Relaxed crystal structures

Cd3SnP2S2 (P4/mmm), relaxed in r2SCAN+rVV10:
{"group": "P4/mmm", "cell": {"a": 3.852, "c": 11.012}, "sites": [["Cd", "1a", 0, 0, 0], ["Cd", "2h", 0.5, 0.5, 0.2457], ["Sn", "1b", 0, 0, 0.5], ["P", "2g", 0, 0, 0.2587], ["S", "1c", 0.5, 0.5, 0], ["S", "1d", 0.5, 0.5, 0.5]]}

Cd3SnP2S2 (P-4m2), relaxed in r2SCAN+rVV10:
{"group": "P-4m2", "cell": {"a": 4.112, "c": 11.89}, "sites": [["Sn", "1a", 0, 0, 0], ["P", "2g", 0, 0.5, 0.1246], ["Cd", "2f", 0.5, 0.5, 0.2499], ["S", "2g", 0, 0.5, 0.6243], ["Cd", "1d", 0, 0, 0.5]]}

Cd3SnP2S2 (P-4m2), relaxed in r2SCAN+rVV10:
{"group": "P-4m2", "cell": {"a": 8.259, "c": 11.791}, "sites": [["Sn", "4j", 0.2461, 0, 0.8814], ["Cd", "4k", 0.2448, 0.5, 0.8696], ["Cd", "4j", 0.248, 0, 0.3766], ["Cd", "4k", 0.2488, 0.5, 0.3727], ["P", "4h", 0.2522, 0.2522, 0], ["P", "2e", 0, 0, 0.2477], ["P", "2g", 0, 0.5, 0.2419], ["S", "2g", 0, 0.5, 0.7423], ["S", "2f", 0.5, 0.5, 0.2507], ["S", "4i", 0.2513, 0.2513, 0.5]]}

Cd3SnP2S2 (I-42d), relaxed in r2SCAN+rVV10:
{"group": "I-42d", "cell": {"a": 11.741, "c": 23.315}, "sites": [["Sn", "16e", 0.1152, 0.1252, 0.0613], ["Cd", "16e", 0.132, 0.1227, 0.563], ["Cd", "16e", 0.1223, 0.1214, 0.3114], ["Cd", "16e", 0.1286, 0.1326, 0.8146], ["P", "8d", 0.2384, 0.25, 0.125], ["P", "8c", 0, 0, 0.1266], ["P", "16e", 0.2501, 0.0072, 0.0013], ["S", "8d", 0.7384, 0.25, 0.125], ["S", "8c", 0, 0, 0.3767], ["S", "16e", 0.249, -0.005, 0.4982]]}

Cd3SnP2S2 (P-4), relaxed in r2SCAN+rVV10:
{"group": "P-4", "cell": {"a": 8.298, "c": 29.185}, "sites": [["Sn", "1a", 0, 0, 0], ["Sn", "1c", 0.5, 0.5, 0], ["Cd", "2g", 0, 0.5, -0.0022], ["Sn", "4h", 0.2447, 0.2512, 0.1003], ["Cd", "4h", 0.2463, 0.7503, 0.0988], ["Sn", "2e", 0, 0, 0.1961], ["Sn", "2g", 0, 0.5, 0.198], ["Cd", "2g", 0, 0.5, 0.7967], ["Cd", "2f", 0.5, 0.5, 0.2013], ["Cd", "4h", 0.2449, 0.2494, 0.2989], ["Cd", "4h", 0.2498, 0.7504, 0.3012], ["Cd", "2e", 0, 0, 0.4008], ["Cd", "2f", 0.5, 0.5, 0.3994], ["Cd", "2g", 0, 0.5, 0.4006], ["Cd", "2g", 0, 0.5, 0.5999], ["Cd", "4h", 0.2509, 0.2508, 0.4998], ["P", "4h", 0.0038, 0.2502, 0.0484], ["P", "4h", 0.4944, 0.2541, 0.0511], ["P", "4h", 0.2555, 0.0014, 0.1495], ["P", "4h", 0.2492, 0.4999, 0.1497], ["P", "4h", -0.0059, 0.2481, 0.2477], ["S", "4h", 0.5005, 0.2518, 0.2521], ["S", "4h", 0.2491, 0.002, 0.3505], ["S", "4h", 0.2484, 0.4979, 0.3501], ["S", "4h", -0.0005, 0.2503, 0.4505], ["S", "4h", 0.5006, 0.2507, 0.4498]]}

Cd3SnP2S2 (P3m1), relaxed in r2SCAN+rVV10:
{"group": "P3m1", "cell": {"a": 4.221, "c": 13.478}, "sites": [["Cd", "1a", 0, 0, 0], ["P", "1b", "1/3", "2/3", 0.043], ["P", "1b", "1/3", "2/3", 0.2039], ["Cd", "1c", "2/3", "1/3", 0.2562], ["S", "1c", "2/3", "1/3", 0.4527], ["Cd", "1b", "1/3", "2/3", 0.5009], ["S", "1b", "1/3", "2/3", 0.6975], ["Sn", "1a", 0, 0, 0.7806]]}
